Relaxed structures: P63/mmc Mg(0001) on Fddd RuGa2(001)

7 cells of Mg(0001) on 3 of RuGa2(001), with [5-4-10] along [010]; the film is strained by −1.8% and −1.9% in the plane and +1.0% along its normal. The learned potential PET-MAD placed the film on the substrate, for up to three pairs of terminations. DFT then relaxed up to 6 Å on each side of the interface, with the rest of the substrate held and the rest of the film rigid, and the same atoms of each slab alone.

The interface (Ga66Mg35Ru33), relaxed in r2SCAN+rVV10:
134
Lattice="7.0631 4.0816 0 -7.0696 4.0816 0 0 0 48" pbc="T T F"
Ga -1.219 3.422 6.705
Ga 3.492 3.422 6.705
Ga -3.503 4.741 6.707
Ga 1.208 4.741 6.707
Ga 5.919 4.741 6.707
Ga 1.133 7.504 6.705
Ru 1.173 2.041 6.929
Ru -1.186 6.122 6.929
Ru 3.525 6.122 6.929
Ga -4.717 2.746 8.979
Ga -0.007 2.746 8.979
Ga 4.704 2.746 8.979
Ga -4.723 5.417 8.978
Ga -0.012 5.417 8.978
Ga 4.699 5.417 8.978
Ru -2.362 4.079 9.061
Ru 2.349 4.079 9.061
Ru 7.06 4.079 9.061
Ga -0.023 1.357 11.166
Ga -2.335 2.723 11.166
Ga 2.375 2.723 11.166
Ru -4.715 4.082 11.201
Ru -0.004 4.082 11.201
Ru 4.707 4.082 11.201
Ga -2.381 5.439 11.166
Ga 2.329 5.439 11.166
Ga 0.017 6.804 11.166
Ga 1.195 0.69 13.335
Ru -1.179 2.041 13.335
Ru 3.532 2.041 13.335
Ga -3.553 3.391 13.335
Ga 1.157 3.391 13.335
Ga 5.868 3.391 13.335
Ga -1.164 4.772 13.335
Ga 3.547 4.772 13.335
Ru 1.173 6.122 13.335
Ga -1.161 0.691 15.502
Ru -3.535 2.041 15.502
Ru 1.176 2.041 15.502
Ga -1.198 3.391 15.502
Ga 3.513 3.391 15.502
Ga -3.519 4.772 15.502
Ga 1.192 4.772 15.502
Ru -1.183 6.122 15.502
Ga 1.154 7.473 15.502
Ru 0 0 17.67
Ga 2.337 1.35 17.67
Ga -4.695 2.731 17.67
Ga 0.016 2.731 17.67
Ga 4.726 2.731 17.67
Ru -2.359 4.082 17.67
Ru 2.352 4.082 17.67
Ga -0.022 5.432 17.67
Ga 4.689 5.432 17.67
Ga -0.019 1.35 19.837
Ga -2.34 2.731 19.837
Ga 2.371 2.731 19.837
Ru -4.714 4.082 19.837
Ru -0.003 4.082 19.837
Ru 4.708 4.082 19.837
Ga -2.377 5.432 19.837
Ga 2.334 5.432 19.837
Ga 0.012 6.813 19.837
Ga 1.195 0.69 22.004
Ru -1.179 2.041 22.004
Ru 3.532 2.041 22.004
Ga -3.553 3.391 22.004
Ga 1.157 3.391 22.004
Ga 5.868 3.391 22.004
Ga -1.164 4.772 22.004
Ga 3.547 4.772 22.004
Ru 1.173 6.122 22.004
Ga -1.138 0.687 24.157
Ru 1.183 2.043 24.172
Ga -1.218 3.395 24.155
Ga 3.521 3.394 24.177
Ga -3.536 4.783 24.169
Ga 1.187 4.769 24.175
Ru -1.182 6.123 24.173
Ru 3.526 6.121 24.167
Ga 1.167 7.464 24.167
Ga 0.004 2.778 26.298
Ru -7.048 4.069 26.327
Ru -2.379 4.092 26.319
Ga 4.696 5.379 26.298
Ga 2.335 1.366 26.37
Ga -4.68 2.726 26.351
Ru 2.357 4.091 26.351
Ga -0.012 5.477 26.361
Ga -2.344 6.781 26.37
Ga 0.102 1.384 28.431
Ga -2.322 2.671 28.421
Ru -4.688 4.056 28.526
Ru -0.082 4.1 28.458
Ru 4.774 4.082 28.499
Ga 2.374 2.848 28.592
Ga -2.419 5.337 28.575
Ga 2.325 5.409 28.588
Ga -0.003 6.895 28.6
Mg -4.419 5.479 30.924
Mg -1.329 6.17 30.927
Mg 1.675 6.776 30.942
Mg -0.494 0.819 30.96
Mg -2.342 3.338 30.991
Mg 0.71 3.81 30.979
Mg 3.658 4.379 30.965
Mg -2.021 1.48 33.532
Mg 1.009 2.036 33.489
Mg 4.038 2.622 33.496
Mg 2.014 4.983 33.507
Mg 0.005 7.294 33.515
Mg -4.027 3.799 33.581
Mg -0.989 4.395 33.569
Mg -0.325 0.908 36.112
Mg -2.345 3.24 36.112
Mg 0.683 3.823 36.112
Mg 3.711 4.406 36.112
Mg -4.366 5.572 36.112
Mg -1.338 6.156 36.112
Mg 1.69 6.739 36.112
Mg -2.01 1.49 38.728
Mg 1.018 2.073 38.728
Mg 4.046 2.656 38.728
Mg -4.031 3.822 38.728
Mg -1.003 4.405 38.728
Mg 2.025 4.988 38.728
Mg 0.004 7.32 38.728
Mg -0.324 0.908 41.367
Mg -2.345 3.24 41.367
Mg 0.683 3.823 41.367
Mg 3.711 4.407 41.367
Mg -4.366 5.573 41.367
Mg -1.338 6.156 41.367
Mg 1.69 6.739 41.367

The strained slab of P63/mmc Mg(0001) alone (Mg35), relaxed in r2SCAN+rVV10:
35
Lattice="7.0631 4.0816 0 -7.0696 4.0816 0 0 0 24" pbc="T T F"
Mg -0.353 0.887 6.713
Mg -2.374 3.22 6.711
Mg 0.654 3.803 6.712
Mg 3.682 4.386 6.712
Mg -4.394 5.552 6.712
Mg -1.366 6.135 6.715
Mg 1.661 6.718 6.712
Mg -2.002 1.473 9.393
Mg 1.026 2.056 9.393
Mg 4.054 2.639 9.394
Mg -4.022 3.805 9.393
Mg -0.995 4.388 9.393
Mg 2.033 4.971 9.393
Mg 0.013 7.304 9.394
Mg -0.335 0.895 11.999
Mg -2.356 3.228 11.999
Mg 0.672 3.811 11.999
Mg 3.7 4.394 11.999
Mg -4.377 5.56 11.999
Mg -1.349 6.143 11.999
Mg 1.679 6.726 11.999
Mg -2.021 1.477 14.615
Mg 1.007 2.06 14.615
Mg 4.035 2.643 14.615
Mg -4.042 3.81 14.615
Mg -1.014 4.393 14.615
Mg 2.014 4.976 14.615
Mg -0.006 7.308 14.615
Mg -0.335 0.896 17.254
Mg -2.356 3.228 17.254
Mg 0.672 3.811 17.254
Mg 3.7 4.394 17.254
Mg -4.377 5.56 17.254
Mg -1.349 6.143 17.254
Mg 1.679 6.727 17.254
